Relaxed structures: Nb(110) on V2C(110) (ζ-Fe2N structure)

The metal film is strained to fit the substrate, and the learned potential PET-MAD placed it. DFT then relaxed the substrate's upper half and the film's two nearest planes, with the rest of the film rigid.

The substrate's slab alone (24 C and 48 V atoms), relaxed in r2SCAN+rVV10:
72
Lattice="-7.2856 4.994 0 -7.2856 -4.994 0 0 0 29.2146" pbc="T T F"
V -6.988 -4.635 5.5
V -6.988 0.359 5.5
V -10.632 2.138 5.5
V -3.346 2.138 5.5
C -6.268 -1.317 5.989
C -9.911 -1.181 5.989
C -2.626 -1.181 5.989
C -6.268 3.677 5.989
V -8.106 -2.036 6.362
V -11.749 -0.463 6.363
V -4.463 -0.463 6.363
V -8.106 2.958 6.362
C -7.427 -3.745 7.144
V -5.611 -2.884 7.074
V -9.254 0.386 7.074
V -1.969 0.386 7.074
C -11.069 1.248 7.144
C -7.427 1.249 7.144
C -3.784 1.248 7.144
V -5.611 2.11 7.074
V -10.301 -2.076 7.968
V -13.944 -0.422 7.967
V -6.658 -0.422 7.967
V -10.301 2.918 7.968
V -7.798 -2.879 8.883
V -11.441 0.382 8.883
V -4.155 0.382 8.883
V -7.798 2.115 8.883
V -5.213 -2.118 9.702
V -8.856 -0.379 9.702
V -1.571 -0.379 9.702
V -5.213 2.876 9.702
C -10.691 -1.249 9.756
C -7.049 -1.249 9.756
C -3.406 -1.249 9.756
C -7.048 3.746 9.756
C -8.194 -3.757 10.649
C -8.194 1.237 10.649
C -11.836 1.259 10.649
C -4.551 1.259 10.649
V -10.016 -2.874 10.708
V -13.659 0.377 10.708
V -6.373 0.377 10.708
V -10.016 2.12 10.708
V -7.437 -2.12 11.519
V -11.079 -0.377 11.519
V -3.794 -0.377 11.519
V -7.437 2.874 11.519
V -4.935 -2.915 12.439
V -8.578 0.417 12.439
V -1.292 0.417 12.439
V -4.935 2.079 12.439
V -9.626 -2.11 13.331
C -7.809 -1.252 13.258
C -11.452 -1.245 13.259
C -4.167 -1.245 13.259
V -13.269 -0.387 13.331
V -5.983 -0.387 13.331
V -9.626 2.884 13.331
C -7.809 3.742 13.258
V -7.123 -2.96 14.039
V -10.766 0.462 14.039
V -3.481 0.462 14.039
V -7.123 2.034 14.039
C -8.961 -3.678 14.415
C -12.604 1.181 14.415
C -5.319 1.181 14.415
C -8.961 1.316 14.415
V -4.598 -2.139 14.904
V -8.24 -0.359 14.903
V -0.954 -0.359 14.903
V -4.598 2.856 14.904

The strained film alone (36 Nb atoms), relaxed in r2SCAN+rVV10:
36
Lattice="-7.2856 4.994 0 -7.2856 -4.994 0 0 0 29.2146" pbc="T T F"
Nb -7.686 -3.945 17.361
Nb -4.448 -2.836 17.361
Nb -10.114 -2.281 17.361
Nb -6.877 -1.171 17.361
Nb -12.543 -0.616 17.361
Nb -3.638 -0.061 17.361
Nb -9.305 0.494 17.361
Nb -6.067 1.604 17.361
Nb -8.496 3.268 17.361
Nb -6.071 -3.389 19.483
Nb -8.5 -1.725 19.483
Nb -5.262 -0.615 19.483
Nb -10.928 -0.06 19.483
Nb -2.024 0.495 19.483
Nb -7.69 1.05 19.483
Nb -4.452 2.16 19.483
Nb -10.119 2.715 19.483
Nb -6.881 3.824 19.483
Nb -7.692 -3.943 21.749
Nb -4.454 -2.834 21.749
Nb -10.12 -2.279 21.749
Nb -6.882 -1.169 21.749
Nb -12.549 -0.614 21.749
Nb -3.644 -0.059 21.749
Nb -9.311 0.496 21.749
Nb -6.073 1.605 21.749
Nb -8.501 3.27 21.749
Nb -6.073 -3.389 24.079
Nb -8.501 -1.724 24.079
Nb -5.263 -0.614 24.079
Nb -10.93 -0.059 24.079
Nb -2.025 0.496 24.079
Nb -7.692 1.05 24.079
Nb -4.454 2.16 24.079
Nb -10.12 2.715 24.079
Nb -6.882 3.825 24.079
